Relaxed structures from a DFT study of the aqueous cleavage of the Hf-O bond of Hf(OH)3-OSi(OH)3 (a cluster model of a silicate of Hf) by F⁻; 3 further explicit waters

They can include metastable forms and fragments. Learned potentials proposed many of the starting structures.

The reactants' complex (1 F, 12 H, 1 Hf, 10 O and 1 Si atoms, charge -1, singlet), relaxed in B3LYP-D4 in a continuum of water:
25
pbc="F F F"
O -2.254 -0.257 -1.981
Si -1.343 0.93 -1.317
O 0.115 1.046 -2.089
O -2.119 2.364 -1.502
O -1.108 0.678 0.261
Hf 0.083 -0.134 1.669
O -0.6 -0.577 3.511
O 1.771 -1.069 1.032
O 0.997 1.614 2.111
F -1.143 -2.5 -1.347
O 1.253 -1.391 -1.712
O -0.933 -2.076 1.092
O 1.843 2.615 -0.398
H -1.907 -1.179 -1.796
H 0.63 0.192 -2.059
H -2.337 2.658 -2.398
H -0.35 -0.056 4.287
H 2.622 -0.626 1.163
H 1.679 1.756 2.783
H 0.407 -1.902 -1.648
H 1.535 -1.298 -0.772
H -0.658 -2.889 1.543
H -1.032 -2.299 0.093
H 1.574 2.288 0.49
H 1.277 2.112 -1.019

The products' complex (1 F, 12 H, 1 Hf, 10 O and 1 Si atoms, charge -1, singlet), relaxed in B3LYP-D4 in a continuum of water:
25
pbc="F F F"
O -3.381 2.297 0.592
Si -1.874 1.769 0.223
O -2.06 0.917 -1.153
O -1.317 0.793 1.426
O -0.897 3.071 0.056
Hf 1.063 -1.706 -0.175
O 2.907 -1.417 -0.946
O 1.155 0.01 1.115
O 0.052 -0.549 -1.598
F 1.633 -2.754 1.481
O 1.706 2.358 -0.036
O 0.593 -3.472 -1.099
O -1.113 -1.865 0.735
H -3.478 2.922 1.326
H -1.271 0.323 -1.378
H -0.328 0.574 1.4
H 3.349 -2.029 -1.55
H 1.608 -0.092 1.964
H 1.594 1.455 0.378
H -1.445 -0.983 1.026
H 2.006 2.185 -0.941
H 0.629 -4.344 -0.686
H 0.575 -0.118 -2.289
H 0.08 2.887 -0.013
H -1.789 -2.231 0.143

An intermediate (1 F, 12 H, 1 Hf, 10 O and 1 Si atoms, charge -1, singlet), relaxed in B3LYP-D4 in a continuum of water:
25
pbc="F F F"
O 0.017 0.756 3.656
Si 0.546 0.568 2.103
O 1.705 -0.585 2.265
O 1.19 2.017 1.66
O -0.602 0.114 1.075
Hf -1.408 -0.468 -0.714
O -3.291 -0.665 0.011
O 0.78 -0.253 -1.596
O -0.733 -2.44 -0.392
F -1.921 -1.017 -2.603
O 0.932 2.429 -1.011
O 1.832 -2.166 0.067
O -1.513 1.545 -1.333
H 1.115 0.665 -1.483
H 1.82 -1.203 1.5
H 1.141 2.243 0.698
H -4.047 -0.928 -0.531
H 1.406 -0.85 -1.127
H -0.923 -3.116 -1.057
H 2.377 -2.956 -0.059
H 1.167 3.226 -1.508
H -0.542 1.525 3.841
H -0.046 2.251 -1.178
H 0.871 -2.439 -0.077
H -1.875 1.748 -2.207

An intermediate (1 F, 12 H, 1 Hf, 10 O and 1 Si atoms, charge -1, singlet), relaxed in B3LYP-D4 in a continuum of water:
25
pbc="F F F"
O 2.009 0.859 1.856
Si 1.653 -0.633 1.318
O 1.899 -1.571 2.642
O 2.538 -1.141 0.056
O 0.077 -0.698 0.797
Hf -0.87 -0.496 -1.43
O 0.291 1.221 -1.605
O -1.708 -0.49 -3.262
O 0.9 -1.558 -1.893
F -1.805 -2.21 -0.886
O 0.734 2.768 0.498
O -1.912 0.307 2.17
O -2.313 0.626 -0.405
H 1.565 1.621 1.385
H 1.926 -2.531 2.517
H 1.985 -1.349 -0.774
H 1.135 1.187 -2.078
H -1.456 0.111 -3.976
H 0.827 -2.504 -2.088
H -0.628 -0.392 1.448
H 0.515 2.223 -0.318
H -2.537 -0.337 2.536
H -0.119 2.947 0.92
H -2.231 0.496 1.236
H -2.473 1.545 -0.665

A reactant or product on its own (6 H, 1 Hf, 7 O and 1 Si atoms, singlet), relaxed in B3LYP-D4 in a continuum of water:
15
pbc="F F F"
O -0.3 -2.809 -0.74
Si 0.59 -1.443 -0.924
O 2.112 -1.805 -0.427
O 0.526 -1.087 -2.529
O 0.088 -0.215 -0.023
Hf -0.553 1.296 1.098
O 0.951 2.336 1.858
O -1.568 0.622 2.669
O -1.733 2.408 -0.042
H -1.202 -2.825 -1.094
H 2.586 -2.518 -0.88
H 0.866 -0.228 -2.821
H 1.786 2.543 1.414
H -2.503 0.371 2.677
H -1.649 3.352 -0.239
